Relaxed structures from a DFT study of an O vacancy near the interface of amorphous Al2O3 on amorphous InGa3Zn2O8

They can include metastable forms and reference structures, such as a clean host or a free molecule. Learned potentials proposed many of the starting structures, and made any amorphous part.

A reaction's end (Al52Ga30H2In10O157Zn20, charge +2), relaxed in r2SCAN:
271
Lattice="11 0 0 0 11 0 0 0 25.3497" pbc="T T T"
Ga 8.345 3.89 0.217
O 7.851 9.385 0.223
O 0.28 9.92 0.288
In 2.502 3.918 0.427
Zn 7.516 0.324 0.683
Zn 3.594 0.697 0.695
O 5.59 7.205 0.69
Ga 5.533 5.239 0.945
Ga 9.581 9.111 0.911
Ga 3.453 7.356 0.988
O 8.947 5.464 1.111
O 5.79 3.207 1.205
O 3.679 5.48 1.157
In 10.98 6.207 1.227
O 1.525 7.738 1.188
O 8.977 2.827 1.61
O 2.991 2.314 1.678
Zn 10.92 2.89 1.691
O 3.3 10.111 1.728
O 0.374 1.012 1.767
Zn 1.452 9.708 1.893
O 8.986 10.569 2.126
O 6.261 0.368 2.183
O 0.779 4.487 2.312
O 9.863 7.81 2.309
Ga 6.032 2.111 2.616
Zn 8.298 6.43 2.698
O 6.02 5.518 2.777
O 3.949 7.83 2.772
Ga 10.295 0.393 3.137
O 7.259 8.013 3.071
Zn 8.663 3.721 3.236
Ga 5.634 7.289 3.32
Ga 3.879 9.888 3.44
In 7.298 10.024 3.437
Ga 2.815 2.028 3.452
O 0.382 9.849 3.595
O 7.271 2.487 3.941
O 4.641 2.571 3.859
Zn 4.766 4.605 3.875
O 0.949 6.749 3.864
Ga 10.704 8.094 3.935
O 2.891 0.365 4.136
Ga 1.26 4.849 4.052
O 10.021 1.855 4.28
O 8.739 5.285 4.255
Zn 2.794 7.16 4.283
O 5.442 9.793 4.399
O 1.746 2.974 4.573
O 3.108 5.239 4.663
O 8.628 10.702 4.93
O 2.982 8.917 5.028
Zn 1.624 10.334 5.094
Ga 8.327 1.558 5.185
O 5.224 7.223 5.162
Ga 5.492 2.493 5.543
O 5.899 4.302 5.61
O 10.063 8.048 5.631
Zn 10.737 2.949 5.794
O 0.525 4.748 5.801
Ga 4.654 8.852 5.941
O 6.681 1.228 6.143
In 7.822 5.04 6.132
Zn 4.822 5.887 6.428
O 8.774 2.935 6.462
In 2.473 3.922 6.477
Zn 10.759 6.368 6.561
O 4.046 2.445 6.722
In 9.108 9.578 6.661
O 0.679 10.328 6.724
O 4.562 10.452 6.977
O 7.093 9.178 7.235
Ga 6.341 10.843 7.332
O 0.993 2.546 7.408
O 9.157 5.842 7.438
O 1.311 7.084 7.5
Zn 1.593 0.713 7.636
O 6.337 5.975 7.69
O 4.245 8.032 7.747
O 3.64 5.112 7.755
Ga 0.913 8.797 7.797
O 8.841 0.297 7.994
Ga 4.439 1.901 8.424
In 8.029 2.253 8.39
O 10.149 8.978 8.491
Ga 3.889 9.768 8.624
O 6.125 1.154 8.698
Zn 2.869 6.712 8.691
In 6.172 7.829 8.769
O 3.133 0.707 8.864
Ga 5.461 4.824 8.964
O 2.119 9.373 9.037
Ga 0.377 2.74 9.159
O 7.144 3.978 9.216
Zn 8.735 5.186 9.165
O 9.672 3.281 9.466
O 0.277 0.875 9.581
O 4.498 3.282 9.632
O 5.422 9.672 9.708
Ga 9.632 10.918 9.662
Ga 9.542 7.938 9.88
O 1.597 3.885 9.955
O 4.886 6.303 9.982
O 7.804 7.4 9.956
O 10.041 6.238 10.339
Zn 1.865 10.979 10.281
Zn 6.332 0.231 10.52
O 8.268 1.009 10.497
O 2.08 6.823 10.619
Ga 3.154 3.341 10.863
O 9.828 9.503 10.966
In 0.663 5.335 11.177
In 8.964 2.732 11.498
O 2.562 1.727 11.567
O 2.727 9.881 11.565
Zn 7.852 6.428 11.682
Ga 4.493 6.346 11.781
Ga 2.183 8.182 11.845
O 5.439 1.036 12.063
O 10.874 3.298 12.119
O 3.68 4.625 12.088
O 8.251 4.581 12.147
H 10.86 0.594 12.23
Zn 3.759 0.255 12.449
O 6.11 6.898 12.466
Ga 0.975 1.626 12.569
Ga 9.856 9.1 12.794
O 3.524 7.476 12.935
O 8.488 7.897 12.973
O 0.613 8.283 12.983
H 1.788 10.281 13.086
O 0.513 5.55 13.248
O 8.295 1.698 13.433
Ga 6.406 1.703 13.455
Ga 6.736 8.259 13.6
O 1.98 0.018 13.689
O 6.235 3.54 13.694
Zn 4.356 4.092 13.782
Al 7.852 4.322 13.831
Al 0.089 3.969 13.916
O 6.544 10.059 13.87
O 1.249 2.615 14.03
Al 0.66 6.979 14.239
O 9.78 10.111 14.359
O 9.433 3.922 14.615
Ga 9.307 0.888 14.823
O 7.497 5.741 14.817
Al 3.753 7.493 14.78
O 4.259 5.705 14.969
O 5.575 1.375 15.153
O 2.1 6.756 15.171
O 5.781 7.664 15.153
O 3.416 9.237 15.174
O 10.315 7.274 15.315
O 3.344 3.418 15.436
Al 2.11 10.429 15.395
Al 6.405 10.812 15.43
O 0.839 4.271 15.724
Al 5.874 5.875 15.707
Al 1.505 2.504 15.801
Al 2.562 5.102 15.789
O 10.496 1.871 15.918
Al 8.749 6.543 15.855
Al 9.988 9.011 15.857
O 8.019 0.287 16.053
O 2.369 1.006 16.068
O 8.322 8.305 16.131
O 0.649 9.671 16.106
Al 4.82 2.707 16.2
Al 9.75 3.507 16.425
O 5.833 4.178 16.499
O 5.726 9.782 16.637
Al 6.674 8.267 16.833
O 9.007 5.14 16.936
Al 4.096 9.242 16.874
O 8.078 2.818 17.003
O 4.102 7.527 17.063
O 6.81 6.423 17.202
Al 7.343 4.392 17.415
O 2.613 5.246 17.546
O 2.852 10.183 17.543
Al 7.976 1.175 17.614
O 4.374 1.965 17.693
O 1.593 2.595 17.751
Al 2.736 1.038 17.935
Al 1.123 9.596 17.866
O 10.361 3.457 18.195
Al 2.895 6.891 18.161
O 1.474 7.917 18.237
O 10.302 9.111 18.26
O 6.561 0.573 18.423
Al 1.287 4.324 18.389
O 9.442 0.821 18.518
O 0.979 0.242 18.595
Al 10.989 1.809 18.561
O 0.206 5.708 18.598
O 6.964 8.536 18.561
Al 9.553 5.035 18.987
Al 7.341 6.825 19.006
Al 10.832 7.419 19.002
O 7.578 4.767 19.119
O 9.085 6.833 19.09
Al 5.186 1.521 19.252
Al 9.544 10.271 19.414
O 4.7 9.335 19.544
Al 6.426 9.982 19.575
O 3.433 0.909 19.668
O 3.524 6.747 19.778
O 1.983 4.243 20.091
O 6.023 6.422 20.119
O 6.039 2.867 20.162
O 0.555 1.926 20.261
O 8.063 10.21 20.29
Al 1.076 0.178 20.503
Al 6.201 4.665 20.556
Al 4.935 7.821 20.567
O 2.147 9.733 20.581
O 5.702 0.419 20.685
O 9.877 4.689 20.703
O 0.26 7.466 20.718
Al 3.839 10.441 20.695
O 10.536 10.355 20.824
Al 3.027 5.484 20.875
Al 1.403 3.028 21.275
O 4.454 4.58 21.408
O 6.332 8.743 21.365
Al 6.648 1.756 21.518
Al 0.14 5.804 21.596
Al 1.79 8.158 21.552
O 3.68 8.235 21.85
Al 7.707 9.627 21.924
O 8.326 2.35 21.951
O 7.261 4.875 22.038
O 1.901 6.265 21.973
Al 8.926 4.183 22.136
O 1.095 0.437 22.296
O 2.78 2.444 22.268
O 0.534 4.005 22.414
O 3.963 10.911 22.513
Al 10.711 10.21 22.626
Al 4.216 3.38 22.685
O 9.177 9.068 22.742
O 9.864 6.003 22.823
O 7.18 0.151 22.854
O 5.698 2.437 22.867
O 0.901 8.853 23.049
Al 2.564 0.832 23.076
Al 6.643 5.777 23.438
O 5.082 6.424 23.364
Al 8.57 1.462 23.491
Al 4.277 7.933 23.46
Al 5.446 10.838 23.523
Al 9.327 7.474 23.558
O 10.03 0.509 23.902
O 9.316 3.676 23.921
O 7.641 7.136 24.01
Al 0.077 3.987 24.078
O 5.498 9.147 24.06
O 4.103 3.501 24.441
O 2.969 8.05 24.631
O 2.153 0.571 24.728
Al 5.748 2.601 24.782
O 6.687 4.601 24.82
Al 1.137 8.414 24.789
O 5.177 0.863 24.929
O 7.569 1.947 24.885
O 0.961 5.193 24.992
O 10.341 7.726 24.994
Al 6.648 8.212 25.048
O 0.568 2.625 25.096
Al 0.447 0.778 25.25

A reaction's end (Al52Ga30H2In10O157Zn20, charge +2), relaxed in r2SCAN:
271
Lattice="11 0 0 0 11 0 0 0 25.3497" pbc="T T T"
Ga 8.36 3.882 0.223
O 7.863 9.379 0.236
O 0.293 9.92 0.291
In 2.516 3.917 0.43
Zn 7.55 0.327 0.684
Zn 3.615 0.699 0.698
O 5.612 7.203 0.719
Ga 5.546 5.237 0.943
Ga 9.596 9.105 0.916
Ga 3.456 7.351 0.996
O 8.963 5.452 1.127
O 5.802 3.202 1.207
O 3.692 5.477 1.171
In 10.991 6.202 1.233
O 1.532 7.737 1.201
O 8.983 2.814 1.621
O 3.001 2.314 1.682
Zn 10.927 2.887 1.694
O 3.31 10.112 1.726
O 0.387 1.009 1.778
Zn 1.461 9.717 1.896
O 9 10.57 2.123
O 6.271 0.358 2.165
O 0.789 4.48 2.322
O 9.874 7.803 2.319
Ga 6.042 2.098 2.61
Zn 8.313 6.416 2.71
O 6.032 5.506 2.78
O 3.957 7.833 2.775
Ga 10.302 0.392 3.147
O 7.277 7.997 3.101
Zn 8.669 3.703 3.249
Ga 5.643 7.278 3.308
Ga 3.884 9.879 3.436
In 7.301 10.015 3.418
Ga 2.819 2.017 3.454
O 0.388 9.843 3.597
O 4.65 2.549 3.853
O 7.274 2.46 3.95
Zn 4.771 4.578 3.854
O 0.969 6.737 3.88
Ga 10.727 8.083 3.938
O 2.897 0.355 4.136
Ga 1.271 4.837 4.06
O 10.03 1.849 4.301
O 8.752 5.268 4.267
Zn 2.817 7.15 4.287
O 5.449 9.797 4.391
O 1.752 2.954 4.588
O 3.122 5.221 4.66
O 8.635 10.693 4.907
O 2.983 8.912 5.038
Zn 1.628 10.332 5.093
Ga 8.335 1.543 5.2
O 5.213 7.222 5.151
Ga 5.511 2.469 5.532
O 5.91 4.28 5.59
O 10.103 8.035 5.644
Zn 10.734 2.946 5.827
O 0.542 4.732 5.815
Ga 4.667 8.859 5.933
In 7.825 5.028 6.138
O 6.697 1.214 6.168
Zn 4.823 5.851 6.384
O 8.783 2.926 6.478
In 2.477 3.895 6.48
Zn 10.767 6.343 6.578
In 9.106 9.569 6.623
O 4.061 2.442 6.711
O 0.642 10.348 6.703
O 4.587 10.447 6.98
O 7.111 9.154 7.229
O 9.169 5.812 7.449
Ga 6.362 10.825 7.374
O 0.987 2.548 7.486
Zn 1.59 0.7 7.635
O 6.335 5.955 7.644
O 1.287 7.077 7.561
O 3.634 5.111 7.736
O 4.256 8.037 7.739
Ga 0.889 8.807 7.765
O 8.818 0.295 7.96
Ga 4.449 1.904 8.415
In 8.021 2.243 8.397
O 10.122 8.997 8.478
Zn 2.932 6.76 8.628
Ga 3.898 9.766 8.629
O 6.122 1.156 8.719
In 6.189 7.795 8.746
O 3.143 0.714 8.831
Ga 5.468 4.816 8.939
O 2.1 9.42 8.968
Ga 0.353 2.702 9.238
O 7.138 3.965 9.202
Zn 8.749 5.166 9.189
O 4.47 3.3 9.609
O 9.651 3.25 9.553
Ga 9.601 10.852 9.612
O 0.244 0.836 9.666
O 5.482 9.658 9.652
Ga 9.517 7.883 9.821
O 4.923 6.291 9.946
O 7.823 7.211 9.902
O 1.507 3.861 10.125
O 10.177 6.244 10.236
Zn 1.926 0.009 10.277
Zn 6.306 0.208 10.55
O 8.244 0.929 10.491
O 2.357 6.931 10.688
Ga 3.163 3.34 10.873
O 9.687 9.422 10.926
In 0.852 5.571 11.117
O 2.957 9.855 11.386
O 2.606 1.691 11.485
In 8.902 2.64 11.524
Ga 4.342 6.412 11.708
Zn 7.713 6.361 11.683
H 10.767 0.177 11.937
Ga 2.221 8.338 11.958
O 5.379 1.014 12.075
O 8.265 4.538 12.135
O 3.619 4.655 12.085
O 5.995 6.916 12.414
H 0.239 10.83 12.41
Zn 3.741 0.144 12.543
O 10.739 2.621 12.475
Ga 9.761 8.995 12.739
Ga 1.303 1.628 12.787
O 0.539 8.147 12.865
O 3.492 7.511 13.02
O 8.389 7.827 12.956
O 0.424 5.386 13.142
O 8.179 1.71 13.444
O 1.913 0.057 13.544
Ga 6.306 1.743 13.452
Ga 6.637 8.242 13.571
O 6.166 3.58 13.676
Zn 4.284 4.144 13.801
Al 7.824 4.306 13.824
Al 0.063 3.816 13.92
O 6.497 10.044 13.855
O 1.604 2.88 14.02
Al 0.595 6.842 14.134
O 9.75 10.096 14.254
O 9.408 3.974 14.605
Ga 9.269 0.898 14.757
O 7.456 5.734 14.798
Al 3.685 7.495 14.854
O 4.224 5.709 15.019
O 2.016 6.69 15.108
O 3.325 9.289 15.129
O 5.562 1.388 15.17
O 10.272 7.256 15.196
O 5.759 7.665 15.159
Al 1.991 10.477 15.207
Al 6.401 10.821 15.408
O 3.366 3.449 15.582
O 10.537 1.91 15.7
Al 5.861 5.874 15.717
Al 9.973 9.001 15.736
Al 1.624 2.542 15.821
O 0.764 4.242 15.791
Al 2.532 5.109 15.823
Al 8.727 6.535 15.811
O 8.029 0.274 16.026
O 2.344 0.961 16.059
O 8.331 8.307 16.108
O 0.601 9.697 16.068
Al 4.849 2.713 16.249
Al 9.831 3.55 16.389
O 5.867 4.173 16.516
O 5.695 9.795 16.608
Al 6.672 8.29 16.805
Al 4.038 9.307 16.797
O 9.018 5.162 16.922
O 8.139 2.813 16.967
O 3.983 7.573 16.951
O 6.795 6.451 17.194
Al 7.392 4.371 17.403
Al 8.003 1.178 17.588
O 2.582 5.28 17.566
O 2.863 10.174 17.642
O 4.377 1.933 17.71
O 1.614 2.587 17.759
Al 1.107 9.614 17.839
Al 2.735 1.006 17.956
O 10.385 3.46 18.188
Al 2.872 6.931 18.155
O 1.445 7.929 18.215
O 10.315 9.129 18.31
O 6.584 0.59 18.408
Al 1.272 4.331 18.4
O 9.461 0.835 18.507
O 6.961 8.564 18.533
O 0.978 0.253 18.61
Al 0.007 1.822 18.599
O 0.196 5.72 18.624
Al 9.548 5.053 19.002
Al 7.34 6.852 18.982
Al 10.823 7.443 19.016
O 7.598 4.76 19.105
O 9.077 6.847 19.104
Al 5.192 1.526 19.268
Al 9.558 10.289 19.43
Al 6.443 10.018 19.541
O 4.739 9.346 19.591
O 3.438 0.918 19.703
O 3.539 6.772 19.755
O 1.996 4.248 20.091
O 6.035 6.429 20.101
O 6.046 2.882 20.16
O 0.571 1.936 20.286
O 8.066 10.194 20.289
Al 1.091 0.181 20.521
Al 6.218 4.679 20.548
Al 4.965 7.83 20.591
O 2.155 9.731 20.603
O 5.739 0.435 20.683
O 9.884 4.686 20.71
O 0.264 7.477 20.73
Al 3.842 10.439 20.707
O 10.534 10.393 20.849
Al 3.041 5.502 20.852
Al 1.429 3.041 21.288
O 4.468 4.602 21.403
O 6.355 8.697 21.434
Al 6.66 1.779 21.518
Al 0.15 5.81 21.593
Al 1.799 8.158 21.563
O 3.692 8.219 21.864
Al 7.721 9.616 21.928
O 8.339 2.352 21.961
O 7.272 4.883 22.036
O 1.914 6.266 21.96
Al 8.938 4.19 22.148
O 1.121 0.439 22.313
O 2.802 2.456 22.281
O 0.55 4.014 22.422
O 3.986 10.912 22.517
Al 10.727 10.215 22.642
Al 4.233 3.407 22.688
O 9.877 6.01 22.823
O 9.194 9.072 22.753
O 7.196 0.142 22.867
O 5.715 2.461 22.868
Al 2.59 0.841 23.086
O 0.913 8.852 23.061
Al 6.661 5.778 23.445
O 5.093 6.413 23.403
Al 8.57 1.437 23.487
Al 4.29 7.925 23.474
Al 5.464 10.826 23.532
Al 9.34 7.477 23.563
O 10.042 0.51 23.912
O 9.33 3.698 23.931
O 7.658 7.132 24.026
Al 0.09 3.993 24.084
O 5.498 9.144 24.091
O 4.12 3.515 24.447
O 2.977 8.04 24.64
O 2.17 0.58 24.737
Al 5.764 2.607 24.78
O 6.705 4.597 24.826
Al 1.148 8.411 24.797
O 5.186 0.872 24.92
O 7.587 1.947 24.885
O 0.979 5.196 25
O 10.352 7.723 25.003
O 0.576 2.629 25.104
Al 6.66 8.206 25.061
Al 0.462 0.781 25.255

A reaction's end (Al52Ga30H2In10O157Zn20, charge +2), relaxed in r2SCAN:
271
Lattice="11 0 0 0 11 0 0 0 25.3497" pbc="T T T"
O 7.86 9.372 0.213
Ga 8.326 3.898 0.264
O 0.288 9.916 0.286
In 2.513 3.911 0.438
Zn 7.501 0.303 0.626
Zn 3.61 0.68 0.693
O 5.591 7.198 0.678
Ga 5.535 5.24 0.943
Ga 9.589 9.104 0.915
Ga 3.458 7.357 0.993
O 8.964 5.472 1.09
O 5.821 3.204 1.198
O 3.684 5.478 1.158
In 0 6.204 1.231
O 1.532 7.738 1.187
O 8.992 2.828 1.623
O 3.017 2.3 1.673
Zn 10.935 2.882 1.711
O 3.315 10.087 1.714
O 0.387 1.005 1.775
Zn 1.463 9.703 1.897
O 9.001 10.558 2.116
O 6.277 0.354 2.154
O 0.808 4.48 2.303
O 9.877 7.795 2.307
Ga 6.043 2.092 2.605
Zn 8.311 6.407 2.703
O 6.032 5.515 2.772
O 3.963 7.821 2.777
Ga 10.302 0.376 3.143
O 7.275 8.001 3.058
Zn 8.689 3.666 3.285
Ga 5.649 7.285 3.33
Ga 2.838 2.015 3.45
Ga 3.891 9.865 3.432
In 7.314 10.017 3.419
O 0.396 9.835 3.591
O 4.663 2.551 3.856
Zn 4.793 4.585 3.877
O 0.981 6.738 3.851
Ga 10.727 8.075 3.932
O 7.272 2.438 3.953
Ga 1.291 4.839 4.049
O 2.901 0.345 4.114
O 10.023 1.858 4.267
O 8.749 5.262 4.252
Zn 2.821 7.152 4.309
O 5.461 9.786 4.381
O 1.764 2.962 4.561
O 3.134 5.226 4.662
O 8.659 10.685 4.916
O 3.006 8.914 5.04
Zn 1.642 10.331 5.096
Ga 8.341 1.529 5.204
O 5.24 7.222 5.168
Ga 5.533 2.467 5.54
O 5.928 4.285 5.596
O 10.084 8.014 5.623
Zn 10.757 2.934 5.797
O 0.547 4.733 5.794
Ga 4.691 8.865 5.949
In 7.836 5.041 6.138
O 6.716 1.212 6.193
Zn 4.836 5.866 6.416
O 8.797 2.923 6.455
In 2.489 3.896 6.482
Zn 10.784 6.343 6.574
In 9.12 9.552 6.649
O 4.082 2.446 6.712
O 0.632 10.311 6.684
O 4.604 10.457 6.985
O 7.104 9.141 7.207
O 1.006 2.517 7.397
O 9.173 5.838 7.439
Ga 6.38 10.819 7.414
O 1.34 7.053 7.519
Zn 1.554 0.657 7.667
O 3.657 5.097 7.744
O 6.347 5.957 7.678
O 4.261 8.037 7.75
Ga 0.907 8.772 7.753
O 8.781 0.261 8.034
Ga 4.446 1.906 8.42
In 8.02 2.261 8.372
O 10.148 8.923 8.443
Ga 3.898 9.774 8.628
O 6.133 1.176 8.732
Zn 2.921 6.721 8.686
O 3.141 0.718 8.849
In 6.19 7.808 8.76
Ga 5.468 4.814 8.969
O 2.101 9.422 8.953
Ga 0.397 2.74 9.152
O 7.16 3.984 9.225
Zn 8.763 5.193 9.178
O 9.678 3.263 9.417
O 0.278 0.854 9.551
O 4.506 3.278 9.647
O 5.499 9.694 9.636
Ga 9.605 10.947 9.697
Ga 9.547 7.889 9.824
O 1.612 3.906 9.911
O 7.821 7.299 9.948
O 4.87 6.301 9.955
O 10.151 6.239 10.287
Zn 1.895 10.994 10.283
Zn 6.297 0.258 10.555
O 8.269 1.031 10.564
Ga 3.13 3.322 10.848
O 2.245 6.873 10.757
O 9.772 9.467 10.918
In 0.751 5.372 11.208
In 8.999 2.805 11.449
O 2.911 9.833 11.394
O 2.542 1.713 11.547
Ga 4.268 6.434 11.713
Zn 7.68 6.39 11.693
Ga 2.148 8.318 11.975
H 10.727 0.888 12.103
O 5.341 0.986 12.093
O 10.843 3.5 12.075
O 8.14 4.576 12.146
O 3.559 4.656 12.066
O 5.955 6.994 12.388
Zn 3.637 0.184 12.537
Ga 1.054 1.478 12.663
Ga 9.772 9.027 12.717
O 8.419 7.87 13.03
O 0.523 8.299 13.024
O 3.439 7.516 13.058
O 0.592 5.611 13.306
Ga 6.268 1.763 13.432
O 8.168 1.962 13.511
Ga 6.629 8.271 13.559
O 1.829 10.98 13.578
O 6.091 3.583 13.705
Al 0.075 4.014 13.838
Zn 4.239 4.16 13.757
Al 7.812 4.196 13.829
O 6.589 10.07 13.854
O 1.213 2.659 14.006
O 9.934 10.431 14.035
H 10.907 10.553 13.984
Al 0.653 7.023 14.308
O 9.456 3.984 14.609
Ga 9.228 1.095 14.819
O 7.459 5.67 14.793
Al 3.717 7.513 14.878
O 4.205 5.709 15.021
O 5.554 1.371 15.162
O 5.77 7.648 15.152
O 3.394 9.303 15.187
Al 2.051 10.465 15.229
O 2.062 6.8 15.288
O 10.333 7.241 15.445
Al 6.42 10.824 15.405
O 3.293 3.415 15.453
Al 5.856 5.838 15.685
Al 1.502 2.506 15.78
O 0.802 4.265 15.786
Al 2.52 5.112 15.823
Al 8.711 6.506 15.787
O 10.504 1.904 15.913
O 8.048 0.291 16.009
O 2.325 0.972 16.065
O 8.323 8.287 16.141
O 0.616 9.681 16.084
Al 4.797 2.714 16.187
Al 10.043 8.813 16.341
Al 9.841 3.588 16.406
O 5.825 4.159 16.505
O 5.744 9.786 16.607
Al 6.652 8.248 16.812
O 9.007 5.163 16.935
Al 4.096 9.315 16.863
O 8.116 2.829 16.952
O 4.055 7.589 17.029
O 6.785 6.409 17.185
Al 7.354 4.382 17.393
Al 7.981 1.196 17.583
O 2.615 5.257 17.575
O 2.903 10.218 17.645
O 4.37 1.968 17.688
O 1.593 2.585 17.756
Al 1.215 9.64 17.847
Al 2.744 1.061 17.935
O 10.372 3.474 18.203
Al 2.88 6.919 18.15
O 1.439 7.947 18.236
O 10.243 9.097 18.176
O 6.571 0.585 18.39
Al 1.285 4.32 18.395
O 9.44 0.829 18.495
O 6.956 8.526 18.538
O 0.943 0.23 18.596
Al 10.987 1.818 18.556
O 0.21 5.716 18.597
Al 9.547 5.043 18.975
Al 7.331 6.814 18.991
Al 10.839 7.395 19.04
O 7.593 4.761 19.102
O 9.084 6.848 19.093
Al 5.199 1.534 19.249
Al 9.536 10.297 19.404
O 4.702 9.325 19.54
Al 6.423 9.973 19.557
O 3.412 0.946 19.68
O 3.504 6.762 19.767
O 1.974 4.242 20.095
O 6.008 6.398 20.094
O 6.068 2.844 20.18
O 0.547 1.922 20.257
O 8.059 10.214 20.274
Al 1.085 0.174 20.495
O 5.681 0.402 20.643
Al 6.202 4.643 20.553
Al 4.938 7.815 20.562
O 2.162 9.734 20.578
O 9.889 4.713 20.691
O 0.259 7.47 20.741
Al 3.855 10.465 20.674
O 10.549 10.325 20.796
Al 3.029 5.485 20.863
Al 1.405 3.019 21.273
O 6.352 8.711 21.338
O 4.452 4.57 21.391
Al 6.672 1.69 21.564
Al 0.149 5.795 21.611
Al 1.807 8.164 21.562
O 8.352 2.366 21.946
O 3.686 8.213 21.854
Al 7.691 9.638 21.921
O 7.27 4.886 22.028
O 1.903 6.256 21.972
Al 8.934 4.21 22.11
O 1.089 0.439 22.283
O 2.776 2.447 22.277
O 0.52 3.991 22.411
O 3.958 10.908 22.501
Al 10.704 10.217 22.622
Al 4.221 3.382 22.684
O 9.174 9.079 22.739
O 7.094 0.139 22.786
O 9.854 5.969 22.843
O 5.707 2.454 22.866
O 0.903 8.861 23.047
Al 2.562 0.827 23.068
Al 6.646 5.776 23.433
O 5.076 6.396 23.36
Al 4.277 7.907 23.464
Al 5.435 10.816 23.514
Al 8.752 1.718 23.562
Al 9.328 7.475 23.554
O 10.063 0.553 23.914
O 9.333 3.589 23.921
O 7.641 7.138 23.996
Al 0.1 3.982 24.085
O 5.492 9.127 24.056
O 4.112 3.498 24.444
O 2.967 8.036 24.627
O 2.165 0.564 24.723
Al 5.756 2.59 24.771
O 6.707 4.609 24.818
Al 1.141 8.415 24.788
O 5.19 0.85 24.921
O 7.58 1.956 24.882
O 0.973 5.196 24.986
O 10.349 7.724 24.983
Al 6.651 8.206 25.045
O 0.59 2.627 25.107
Al 0.469 0.773 25.265
